Relaxed crystal structures

Ca2SiO4 (Pbam), relaxed in r2SCAN:
{"group": "Pbam", "cell": {"a": 5.605, "b": 9.155, "c": 3.012}, "sites": [["Si", "2a", 0, 0, 0], ["Ca", "4h", 0.0763, 0.32, 0.5], ["O", "4h", 0.2058, 0.0508, 0.5], ["O", "4g", 0.3831, 0.3273, 0]]}

Ca2SiO4 (I-42d), relaxed in r2SCAN:
{"group": "I-42d", "cell": {"a": 7.64, "c": 6.865}, "sites": [["Ca", "8d", 0.2196, 0.25, 0.125], ["Si", "4b", 0, 0, 0.5], ["O", "16e", 0.3212, 0.5373, 0.1257]]}

Ca2SiO4 (Pc), relaxed in r2SCAN:
{"group": "Pc", "cell": {"a": 6.521, "b": 5.667, "c": 5.587, "beta": 108.21}, "sites": [["Ca", "2a", 0.135, 0.8219, 0.29], ["Ca", "2a", 0.7252, 0.1754, 0.1847], ["Si", "2a", 0.4617, 0.6301, -0.0072], ["O", "2a", 0.3459, 0.467, 1.1787], ["O", "2a", 0.7084, 0.5698, 0.0464], ["O", "2a", 0.4002, 0.8988, 0.0184], ["O", "2a", 0.9341, 0.0351, -0.0093]]}

Ca2SiO4 (Fd-3m), relaxed in r2SCAN:
{"group": "Fd-3m", "origin": 2, "cell": {"a": 8.784}, "sites": [["Si", "8a", 0.125, 0.125, 0.125], ["Ca", "16d", 0.5, 0.5, 0.5], ["O", "32e", 0.2348, 0.2348, 0.2348]]}

Ca2SiO4 (P-42m), relaxed in r2SCAN:
{"group": "P-42m", "cell": {"a": 5.352, "c": 3.887}, "sites": [["Si", "1a", 0, 0, 0], ["Ca", "2f", 0.5, 0, 0.5], ["O", "4n", 0.1894, 0.1894, 0.2086]]}

Ca2SiO4 (P4/mmm), relaxed in r2SCAN:
{"group": "P4/mmm", "cell": {"a": 3.547, "c": 11.785}, "sites": [["Ca", "1c", 0.5, 0.5, 0], ["Ca", "2h", 0.5, 0.5, 0.2977], ["Ca", "1b", 0, 0, 0.5], ["Si", "2g", 0, 0, 0.1538], ["O", "1a", 0, 0, 0], ["O", "4i", 0, 0.5, 0.1522], ["O", "2g", 0, 0, 0.3064], ["O", "1d", 0.5, 0.5, 0.5]]}
